Relaxed structures from a DFT study of the reaction S-S + HF → S-F + H-S of one molecule with one S-S bond in amorphous GeS2

They can include metastable forms, forms that only their symmetry keeps from distorting, and reference structures, such as a clean host or a free molecule. Many lattices were held, and may come from another functional. Learned potentials proposed many of the starting structures, and made any amorphous part.

A cell of the film with the gas or its products, at a minimum along the reaction's path (1 F, 34 Ge, 1 H and 68 S atoms), relaxed in r2SCAN+rVV10:
104
Lattice="14.9965 0.2922 0.1177 0.3114 13.8391 -0.1146 0.1406 -0.1104 13.7035" pbc="T T T"
S 11.917 0.322 0.146
S 3.32 3.668 0.341
Ge 11.642 5.244 0.302
S 12.531 10.395 0.425
Ge 1.739 1.672 0.476
S 1.528 9.99 0.577
S 6.187 5.576 0.713
S 8.532 1.921 0.843
S 9.616 5.51 1.137
S 3.207 13.875 1.096
Ge 12.336 12.381 1.344
Ge 14.929 4.854 1.418
Ge 10.359 0.902 1.631
S 15.05 2.659 1.839
Ge 4.806 4.349 1.953
S 4.959 8.91 2.001
S 12.946 5.498 2.118
Ge 9.287 3.57 2.152
S 14.296 12.62 2.412
S 1.439 5.633 2.548
Ge 5.99 6.998 2.463
S 10.458 12.734 2.495
S 5.141 2.283 2.707
S 6.058 12.269 2.65
S 14.203 8.818 2.818
S 8.37 9.305 2.776
S 11.051 2.523 3.005
Ge 6.347 10.154 3.229
S 7.885 7.479 3.586
S 4.581 5.732 3.671
S 7.977 4.328 3.775
Ge 14.229 10.854 3.775
Ge 0.301 7.011 3.912
Ge 6.661 2.632 4.308
S 7.828 0.754 4.488
Ge 6.553 13.055 4.691
S 12.288 11.07 4.816
S 0.993 11.102 4.865
S 12.1 7.236 5.163
S 2.003 7.656 5.198
S 13.866 6.309 5.486
S 6.033 10.033 5.452
S 4.656 13.681 5.689
S 7.517 11.404 5.841
Ge 12.339 9.272 6.125
S 1.304 1.304 6.165
Ge 1.031 9.362 6.242
S 5.871 3.353 6.268
S 9.446 3.034 6.491
S 12.85 2.543 6.571
S 10.358 9.8 7.014
S 2.678 4.523 7.138
S 9.285 6.296 7.532
S 14.123 9.26 7.498
Ge 7.525 2.602 7.566
S 2.567 10.191 7.598
Ge 14.522 1.517 7.651
Ge 11.039 2.284 7.841
Ge 2.218 2.457 7.849
Ge 5.074 0.035 7.919
S 14.385 13.227 7.974
S 7.262 0.46 8.096
S 10.468 0.228 8.399
Ge 9.827 8.246 8.489
F 14.079 5.434 8.849
S 4.572 7.213 8.775
H 14.454 4.564 8.941
S 5.311 11.96 8.948
S 3.881 1.551 9.04
Ge 2.96 5.683 9.026
S 0.422 2.41 9.209
Ge 2.88 8.632 9.16
S 1.262 7.101 9.337
Ge 9.227 5.02 9.354
S 7.895 8.855 9.384
Ge 12.629 13.457 9.398
S 7.423 3.722 9.489
S 11.181 3.84 9.523
S 11.597 7.921 9.783
Ge 14.781 11.188 10.24
S 12.371 11.435 10.165
S 8.661 12.302 10.644
S 12.909 1.344 10.739
S 3.226 4.189 10.672
S 3.069 9.997 10.912
Ge 6.414 12.437 10.902
Ge 8.256 10.168 11.156
S 9.002 5.851 11.413
Ge 10.872 2.275 11.519
Ge 10.519 7.477 11.655
S 14.847 8.931 11.864
S 6.225 10.464 11.996
S 5.381 0.345 12.08
S 1.815 1.304 12.055
S 15.026 12.519 12.234
Ge 2.02 8.743 12.413
Ge 3.508 13.2 12.419
Ge 2.53 5.107 12.593
S 9.589 9.236 12.661
S 0.342 4.92 12.804
S 3.479 7.087 12.845
S 12.439 3.375 12.916
S 12.205 7.076 13.016
Ge 14.734 10.679 13.348

A cell of the film after the reaction (1 F, 34 Ge, 1 H and 68 S atoms), relaxed in r2SCAN+rVV10:
104
Lattice="14.9965 0.2922 0.1177 0.3114 13.8391 -0.1146 0.1406 -0.1104 13.7035" pbc="T T T"
S 11.949 0.289 0.201
Ge 11.662 5.232 0.344
S 3.34 3.628 0.431
S 12.519 10.359 0.525
Ge 1.73 1.65 0.562
S 1.481 9.866 0.707
S 6.193 5.556 0.781
S 8.56 1.904 0.882
S 9.631 5.498 1.169
S 3.192 13.842 1.17
Ge 12.361 12.362 1.417
Ge 14.954 4.862 1.473
Ge 10.386 0.888 1.676
S 0.089 2.385 1.84
Ge 4.827 4.319 2.028
S 4.967 8.888 2.079
Ge 9.316 3.557 2.186
S 12.954 5.485 2.156
S 1.448 5.75 2.513
Ge 5.999 6.973 2.534
S 14.332 12.592 2.476
S 10.484 12.731 2.562
S 6.085 12.25 2.719
S 5.184 2.252 2.77
S 8.381 9.282 2.847
S 11.083 2.517 3.036
S 14.103 8.786 3.037
Ge 6.36 10.134 3.3
S 4.595 5.703 3.744
S 7.9 7.453 3.65
S 8.013 4.307 3.817
Ge 14.25 10.87 3.887
Ge 0.27 6.919 4.028
Ge 6.715 2.601 4.359
S 7.882 0.723 4.542
Ge 6.594 13.038 4.757
S 12.322 11.189 4.943
S 11.951 7.469 4.994
S 1.028 11.068 4.966
S 1.971 7.589 5.303
F 0.294 4.487 5.436
S 13.979 5.854 5.391
S 6.049 10.018 5.524
S 4.704 13.677 5.756
S 7.544 11.379 5.907
H 11.313 6.874 6.034
S 1.383 1.299 6.24
Ge 12.294 9.368 6.182
S 5.935 3.326 6.319
Ge 1.015 9.308 6.32
S 9.504 3.028 6.536
S 12.901 2.515 6.588
S 2.918 4.511 7.23
S 10.361 9.886 7.159
S 14.079 9.172 7.538
Ge 7.588 2.576 7.611
S 9.327 6.344 7.594
Ge 14.603 1.585 7.727
S 2.521 10.13 7.713
Ge 11.11 2.276 7.871
Ge 2.28 2.478 7.911
Ge 5.424 13.868 7.876
S 14.483 13.279 8.068
S 7.311 0.442 8.164
S 10.532 0.238 8.481
Ge 9.82 8.297 8.592
S 4.609 7.231 8.908
S 5.348 11.944 9.011
S 3.896 1.501 9.128
Ge 3.069 5.627 9.135
S 0.469 2.562 9.22
Ge 2.862 8.577 9.274
Ge 9.294 5.012 9.398
S 7.491 3.72 9.524
S 11.26 3.858 9.547
S 1.304 6.976 9.46
S 7.882 8.86 9.477
Ge 12.713 13.479 9.463
S 11.593 7.99 9.881
S 12.426 11.462 10.236
Ge 14.826 11.19 10.342
S 12.979 1.362 10.811
S 3.35 4.145 10.783
S 8.661 12.29 10.758
S 3.041 9.958 11.016
Ge 6.405 12.428 10.984
Ge 8.239 10.162 11.265
S 9.03 5.837 11.453
Ge 10.932 2.275 11.552
Ge 10.518 7.478 11.74
S 14.844 8.9 11.924
S 1.793 1.291 12.139
S 6.201 10.452 12.079
S 5.369 0.329 12.168
S 15.057 12.472 12.372
Ge 2.011 8.682 12.514
Ge 3.488 13.185 12.492
Ge 2.574 5.061 12.669
S 0.383 4.853 12.845
S 9.554 9.201 12.771
S 3.5 7.053 12.92
S 12.469 3.359 12.976
S 12.229 7.062 13.056
Ge 14.725 10.615 13.447

A cell of the film after the gas was taken out (34 Ge and 68 S atoms), relaxed in r2SCAN+rVV10:
102
Lattice="14.9965 0.2922 0.1177 0.3114 13.8391 -0.1146 0.1406 -0.1104 13.7035" pbc="T T T"
S 11.937 0.339 0.139
Ge 11.652 5.272 0.311
S 3.326 3.672 0.371
S 12.539 10.411 0.421
Ge 1.734 1.667 0.48
S 1.532 10.014 0.587
S 6.198 5.582 0.729
S 8.546 1.946 0.829
S 9.628 5.536 1.145
S 3.202 13.87 1.098
Ge 12.348 12.399 1.338
Ge 14.941 4.858 1.421
Ge 10.371 0.92 1.615
S 15.051 2.663 1.846
Ge 4.818 4.356 1.97
S 4.973 8.919 2.008
Ge 9.302 3.587 2.146
S 12.963 5.519 2.12
S 14.299 12.636 2.422
Ge 6.003 7.007 2.477
S 10.463 12.752 2.478
S 1.439 5.635 2.569
S 5.156 2.289 2.722
S 6.075 12.281 2.659
S 14.202 8.832 2.823
S 8.381 9.315 2.797
S 11.065 2.537 2.994
Ge 6.355 10.166 3.24
S 7.894 7.49 3.605
S 4.592 5.743 3.685
S 7.994 4.337 3.775
Ge 14.228 10.87 3.783
Ge 0.292 7.019 3.916
Ge 6.687 2.636 4.313
S 7.857 0.76 4.486
Ge 6.575 13.069 4.699
S 12.285 11.09 4.822
S 0.988 11.109 4.881
S 12.076 7.263 5.148
S 1.985 7.653 5.218
S 13.831 6.317 5.473
S 6.036 10.049 5.462
S 4.681 13.705 5.696
S 7.527 11.413 5.851
Ge 12.324 9.29 6.127
S 1.337 1.316 6.2
Ge 1.015 9.366 6.25
S 5.906 3.359 6.275
S 9.476 3.054 6.488
S 12.879 2.527 6.557
S 10.351 9.827 7.024
S 2.8 4.525 7.153
S 9.305 6.318 7.535
S 14.105 9.266 7.504
Ge 7.561 2.604 7.566
S 2.536 10.184 7.626
Ge 14.565 1.583 7.703
Ge 11.077 2.314 7.833
Ge 5.097 0.053 7.929
Ge 2.247 2.48 7.877
S 14.43 13.277 8.031
S 7.29 0.464 8.098
S 10.49 0.274 8.431
Ge 9.824 8.272 8.497
S 4.575 7.243 8.794
S 5.327 11.971 8.951
S 3.899 1.547 9.068
Ge 3.014 5.665 9.05
S 0.445 2.546 9.198
Ge 2.853 8.618 9.179
Ge 9.259 5.036 9.354
S 1.274 7.035 9.38
S 7.893 8.86 9.401
Ge 12.656 13.503 9.424
S 7.474 3.716 9.496
S 11.233 3.887 9.507
S 11.595 7.975 9.8
Ge 14.774 11.223 10.233
S 12.372 11.479 10.177
S 3.312 4.196 10.71
S 8.664 12.306 10.661
S 12.942 1.387 10.76
S 3.054 9.988 10.921
Ge 6.414 12.447 10.91
Ge 8.25 10.176 11.175
S 9.024 5.858 11.416
Ge 10.903 2.321 11.511
Ge 10.522 7.497 11.671
S 14.86 8.921 11.884
S 6.217 10.472 12.005
S 5.386 0.35 12.098
S 1.819 1.318 12.059
S 15.038 12.532 12.236
Ge 2.025 8.739 12.44
Ge 3.508 13.209 12.418
Ge 2.563 5.11 12.613
S 9.577 9.241 12.685
S 0.372 4.918 12.807
S 12.456 3.404 12.93
S 3.491 7.097 12.895
S 12.219 7.099 13.018
Ge 14.743 10.686 13.343

A cell of the film with the gas or its products, at a minimum along the reaction's path (1 F, 34 Ge, 1 H and 68 S atoms), relaxed in r2SCAN+rVV10:
104
Lattice="14.2272 -0.506 -0.2694 -0.4962 14.2241 -0.0402 -0.2698 -0.0432 13.937" pbc="T T T"
Ge 10.382 9.268 -0.229
Ge 9.925 1.49 0.202
Ge 2.479 8.874 0.19
Ge 6.862 1.467 0.316
Ge 12.768 3.188 0.251
S 13.589 1.183 0.828
S 8.588 10.095 0.757
S 4.744 1.585 0.89
S -0.113 5.394 1.13
S 8.683 6.352 1.184
S 11.834 8.59 1.329
S 10.906 3.245 1.445
Ge 11.025 6.12 1.601
S 5.75 8.12 1.554
S 5.458 11.874 1.63
S 8.29 1.102 1.886
Ge 7.975 8.259 1.938
S 5.43 4.976 2.012
S -0.284 12.09 1.989
S 2.659 9.407 2.374
Ge 4.85 9.889 2.483
Ge 4.53 3.039 2.58
S 2.321 2.738 2.661
Ge 12.613 10.218 2.782
Ge 1.276 11.435 3.625
S 2.075 6.293 3.668
S 10.735 11.022 3.675
Ge 5.902 12.267 3.764
S 13.605 3.495 3.941
S 11.396 6.275 3.916
S 12.047 0.228 3.969
S 8.065 12.667 3.961
Ge 6.197 4.924 4.129
S 8.32 8.524 4.115
F 1.171 14.121 4.105
Ge 1.604 4.177 4.187
S 8.379 4.718 4.444
S -0.236 9.79 4.463
S 4.625 13.92 4.476
S 5.496 2.858 4.573
S 5.297 10.292 4.619
Ge 9.431 6.681 4.744
H 1.372 0.354 4.929
Ge 11.411 12.556 5.127
Ge 13.043 1.778 5.242
S 5.4 6.578 5.405
Ge 3.212 6.2 5.582
S 8.263 1.283 6.053
S 13.347 12.022 6.122
Ge 8.102 13.295 6.084
S 2.548 4.152 6.214
S 0.642 1.448 6.564
S 11.434 2.475 6.596
Ge 4.771 13.469 6.646
S 9.48 7.43 6.884
S 2.484 7.832 6.927
S 2.884 12.334 6.886
S 10.049 12.656 6.922
S 13.033 5.883 7.044
S 6.542 12.238 7.267
S 13.426 13.678 7.331
S 7.029 4.06 7.636
Ge 7.168 1.854 7.89
S 5.085 1.021 7.994
Ge 12.379 3.953 7.971
Ge 11.196 6.649 8.064
S 5.729 8.391 8.283
Ge 3.764 7.479 8.709
S 3.828 5.29 9.102
S 0.751 11.019 9.092
Ge 2.628 12.217 9.082
S 10.689 4.753 9.18
S -0.259 3.281 9.28
S 11.992 8.288 9.401
Ge 5.935 4.663 9.489
S 8.585 9.36 9.491
S 8.447 1.319 9.67
S 2.558 -0.056 10.029
S 4.548 11.564 10.044
Ge 6.886 8.085 10.152
S 2.613 8.378 10.39
S 5.229 2.926 10.718
S 7.339 5.946 10.665
Ge 10.33 8.837 10.776
S 0.269 11.16 11.08
S 13.398 -0.158 11.23
Ge 7.042 1.79 11.309
S -0.025 6.192 11.291
Ge 4.07 9.781 11.272
Ge -0.335 4.008 11.363
Ge 0.553 13.36 11.415
S 11.905 3.109 12.041
S 5.96 8.899 12.002
S 10.919 10.557 12.106
S 9.762 7.416 12.402
S 6.444 0.011 12.491
S 1.353 3.093 12.483
S 7.823 3.012 13.066
Ge 0.278 1.254 13.223
S 3.231 10.56 13.181
Ge 0.514 6.558 13.398
S 1.256 13.843 13.486
S 0.054 8.728 13.665
S 2.734 6.698 13.769

A cell of the film with the gas or its products, at a minimum along the reaction's path (1 F, 34 Ge, 1 H and 68 S atoms), relaxed in r2SCAN+rVV10:
104
Lattice="14.2272 -0.506 -0.2694 -0.4962 14.2241 -0.0402 -0.2698 -0.0432 13.937" pbc="T T T"
Ge 9.912 1.499 0.185
Ge 12.769 3.195 0.234
Ge 2.476 8.915 0.246
Ge 6.855 1.456 0.336
S 13.578 1.184 0.819
S 8.574 10.114 0.778
S 4.739 1.57 0.927
S -0.13 5.41 1.13
S 8.657 6.371 1.182
S 11.817 8.59 1.298
S 10.901 3.249 1.422
Ge 11.002 6.132 1.583
S 5.721 8.155 1.571
S 5.499 11.909 1.665
S 8.298 1.083 1.889
Ge 7.948 8.273 1.948
S 5.469 4.989 2.012
S -0.397 12.164 2.2
S 2.644 9.512 2.413
Ge 4.843 9.935 2.509
S 2.319 2.879 2.587
Ge 4.564 3.063 2.576
Ge 12.53 10.155 2.84
F 1.848 14.1 2.873
H 2.234 0.822 2.975
S 2.04 6.341 3.683
S 10.673 10.938 3.78
Ge 1.112 11.453 3.831
Ge 5.931 12.29 3.803
S 13.573 3.473 3.891
S 11.385 6.286 3.897
S 12.009 0.2 3.954
S 8.091 12.699 4.006
Ge 6.199 4.943 4.147
S 8.277 8.504 4.133
Ge 1.552 4.234 4.2
S -0.302 9.645 4.448
S 8.374 4.715 4.466
S 4.661 13.936 4.539
S 5.466 2.884 4.593
S 5.316 10.313 4.645
Ge 9.429 6.682 4.746
Ge 11.418 12.536 5.127
Ge 13.082 1.728 5.204
S 5.383 6.601 5.404
Ge 3.194 6.23 5.589
S 13.39 11.976 6.034
S 8.284 1.301 6.1
Ge 8.142 13.311 6.134
S 2.512 4.181 6.212
S 0.734 1.389 6.363
S 11.497 2.426 6.594
Ge 4.81 13.46 6.7
S 9.501 7.429 6.884
S 2.477 7.86 6.942
S 2.929 12.313 6.921
S 13.051 5.876 7.023
S 10.104 12.694 6.958
S 6.592 12.247 7.323
S -0.636 14.165 7.476
S 7.001 4.07 7.646
Ge 7.171 1.869 7.923
Ge 12.422 3.933 7.947
S 5.1 1.013 8.042
Ge 11.213 6.627 8.055
S 5.721 8.398 8.294
Ge 3.756 7.491 8.723
S 10.714 4.717 9.148
S 3.805 5.296 9.085
S 0.771 10.998 9.091
Ge 2.643 12.205 9.111
S -0.197 3.292 9.267
S 11.995 8.258 9.414
Ge 5.907 4.674 9.498
S 8.585 9.352 9.473
S 8.445 1.374 9.716
S 2.557 -0.076 10.062
S 4.564 11.562 10.075
Ge 6.884 8.093 10.16
S 2.632 8.371 10.431
S 5.197 2.949 10.743
S 7.313 5.949 10.679
Ge 10.321 8.831 10.766
S 0.256 11.131 11.071
S 13.384 -0.171 11.205
Ge 7.011 1.817 11.336
S 0.034 6.183 11.302
Ge 4.085 9.784 11.308
Ge -0.295 3.999 11.357
Ge 0.532 13.329 11.42
S 11.93 3.114 12.018
S 5.988 8.914 12.021
S 10.9 10.555 12.098
S 9.721 7.424 12.397
S 6.423 0.021 12.5
S 1.366 3.053 12.492
S 7.79 3.027 13.101
Ge 0.255 1.223 13.212
S 3.241 10.579 13.206
Ge 0.53 6.579 13.416
S 1.192 13.783 13.51
S 0.059 8.747 13.679
Ge 10.074 9.233 13.699
S 2.739 6.735 13.838

A cell of the film with the gas or its products, at a minimum along the reaction's path (1 F, 34 Ge, 1 H and 68 S atoms), relaxed in r2SCAN+rVV10:
104
Lattice="14.2272 -0.506 -0.2694 -0.4962 14.2241 -0.0402 -0.2698 -0.0432 13.937" pbc="T T T"
Ge 9.975 1.554 0.067
Ge 12.824 3.286 0.069
Ge 2.576 8.895 0.198
Ge 6.918 1.427 0.265
S 13.606 1.301 0.745
S 8.718 10.079 0.729
S 4.807 1.51 0.868
S 0.02 5.38 0.991
S 8.773 6.31 1.126
S 10.954 3.391 1.241
S 11.943 12.332 1.187
S 11.93 8.702 1.391
Ge 11.118 6.155 1.525
S 5.832 8.101 1.462
S 5.576 11.847 1.546
S 8.405 1.13 1.797
S 5.485 4.927 1.947
Ge 8.047 8.226 1.858
S 2.716 9.539 2.319
Ge 4.914 9.87 2.405
Ge 4.583 2.995 2.532
Ge 12.078 10.645 2.582
Ge -0.344 13.515 2.621
S 2.378 2.676 2.652
S 2.089 6.246 3.642
S -0.133 11.442 3.682
Ge 5.958 12.26 3.682
S 11.462 6.201 3.836
S 13.669 3.322 3.905
S 8.112 12.713 3.879
S 12.385 -0.048 4.052
Ge 6.248 4.889 4.07
S 8.344 8.426 4.053
Ge 1.659 4.122 4.184
S 10.674 10.681 4.317
S 8.428 4.648 4.389
S 4.586 13.856 4.396
S 5.528 2.834 4.532
S 5.41 10.271 4.535
Ge 9.494 6.602 4.665
Ge 13.24 1.634 5.298
S 5.454 6.571 5.308
F 1.404 0.498 5.363
Ge 3.27 6.18 5.537
Ge 11.482 12.407 5.453
S 8.232 1.312 5.973
Ge 8.096 13.327 5.996
S 2.606 4.145 6.204
S 0.847 1.372 6.641
S 11.549 2.315 6.551
Ge 4.751 13.434 6.574
S 13.293 11.863 6.652
S 9.561 7.368 6.801
S 13.095 5.794 6.928
S 2.591 7.831 6.896
S 2.872 12.305 6.883
S 9.989 12.894 7.055
S 6.546 12.237 7.165
S 7.067 4.053 7.636
Ge 7.15 1.838 7.825
S 5.068 1.003 7.912
Ge 12.446 3.879 7.869
Ge 11.275 6.582 7.975
S 5.855 8.312 8.238
H 13.758 -0.288 8.269
S 12.758 12.696 8.439
Ge 3.876 7.432 8.664
S 3.869 5.237 9.021
S -0.133 3.227 9.132
S 10.755 4.669 9.067
S 0.936 10.801 9.137
Ge 2.698 12.159 9.088
S 12.114 8.173 9.342
S 8.739 9.214 9.403
Ge 5.955 4.62 9.487
S 8.428 1.244 9.592
S 4.664 11.551 9.974
S 2.013 14.069 10.016
Ge 6.991 8.04 10.125
S 2.831 8.271 10.433
S 5.228 2.865 10.679
S 7.306 5.896 10.733
Ge 10.464 8.754 10.73
S 0.319 11.006 11.075
Ge 7.046 1.725 11.244
Ge -0.149 3.931 11.242
S 0.249 6.099 11.157
Ge 4.221 9.78 11.242
S 13.348 -0.245 11.263
Ge 0.48 13.218 11.396
S 12.041 3.122 11.848
S 6.169 9.008 11.949
S 11.046 10.495 12.034
S 1.476 2.932 12.374
S 9.898 7.366 12.389
S 6.506 -0.05 12.459
S 7.826 2.99 12.977
S 3.329 10.556 13.12
Ge 0.292 1.192 13.187
Ge 0.688 6.546 13.285
S 1.146 13.687 13.522
S 0.159 8.688 13.564
Ge 10.24 9.198 13.666
S 2.87 6.718 13.764

A cell of the film after the gas was taken out (34 Ge and 68 S atoms), relaxed in r2SCAN+rVV10:
102
Lattice="14.2272 -0.506 -0.2694 -0.4962 14.2241 -0.0402 -0.2698 -0.0432 13.937" pbc="T T T"
Ge 9.933 1.513 0.197
Ge 12.773 3.216 0.236
Ge 2.476 8.906 0.209
Ge 6.874 1.458 0.329
S 13.571 1.202 0.818
S 8.559 10.11 0.756
S 4.756 1.557 0.906
S -0.095 5.405 1.127
S 8.67 6.365 1.164
S 11.832 8.632 1.279
S 10.909 3.283 1.429
Ge 11.017 6.136 1.568
S 5.727 8.128 1.567
S 5.461 11.884 1.653
S 8.313 1.101 1.891
Ge 7.958 8.266 1.932
S 5.404 4.956 2.018
S -0.319 12.182 2.139
S 2.642 9.457 2.396
Ge 4.841 9.902 2.505
Ge 4.535 3.007 2.598
S 2.33 2.655 2.718
Ge 12.562 10.212 2.79
S 2.098 6.255 3.651
S 10.697 10.986 3.713
Ge 1.192 11.401 3.747
Ge 5.903 12.272 3.788
S 13.606 3.483 3.918
S 11.392 6.294 3.881
S 11.998 0.223 3.961
S 8.063 12.682 3.981
Ge 6.198 4.915 4.128
S 8.301 8.515 4.111
Ge 1.602 4.149 4.193
S 8.383 4.713 4.423
S -0.277 9.684 4.404
S 4.622 13.92 4.51
S 5.516 2.846 4.584
S 5.298 10.296 4.64
Ge 9.43 6.678 4.727
Ge 11.412 12.553 5.118
Ge 13.076 1.747 5.216
S 5.402 6.565 5.409
Ge 3.214 6.181 5.58
S 13.366 11.989 6.046
S 8.278 1.283 6.078
Ge 8.121 13.295 6.109
S 2.539 4.146 6.226
S 0.701 1.395 6.42
S 11.473 2.449 6.586
Ge 4.784 13.463 6.681
S 9.486 7.421 6.868
S 2.482 7.825 6.913
S 2.903 12.319 6.916
S 10.074 12.656 6.934
S 13.041 5.883 7.023
S 13.531 13.663 7.239
S 6.561 12.235 7.29
S 7.022 4.054 7.634
Ge 7.178 1.853 7.91
Ge 12.404 3.942 7.947
S 5.099 1.013 8.028
Ge 11.202 6.636 8.047
S 5.716 8.399 8.274
Ge 3.756 7.482 8.702
S 3.826 5.295 9.107
S 0.747 11.026 9.1
Ge 2.629 12.218 9.108
S 10.705 4.734 9.154
S -0.22 3.292 9.264
S 11.984 8.279 9.393
Ge 5.933 4.666 9.487
S 8.571 9.366 9.465
S 8.46 1.342 9.693
S 2.558 -0.056 10.053
Ge 6.88 8.087 10.138
S 4.553 11.569 10.065
S 2.609 8.386 10.386
S 7.352 5.951 10.642
S 5.229 2.939 10.733
Ge 10.314 8.846 10.752
S 0.251 11.162 11.085
S 13.386 -0.145 11.218
Ge 7.043 1.802 11.323
Ge -0.314 4.017 11.347
S 0.008 6.201 11.287
Ge 4.071 9.778 11.278
Ge 0.534 13.361 11.419
S 11.919 3.136 12.024
S 5.958 8.88 11.999
S 10.882 10.58 12.076
S 9.736 7.437 12.387
S 6.459 0.012 12.498
S 1.359 3.089 12.483
S 7.815 3.022 13.085
Ge 0.261 1.261 13.217
S 3.24 10.573 13.186
Ge 0.528 6.576 13.398
S 1.217 13.834 13.501
S 0.058 8.747 13.657
Ge 10.076 9.254 13.683
S 2.744 6.732 13.793
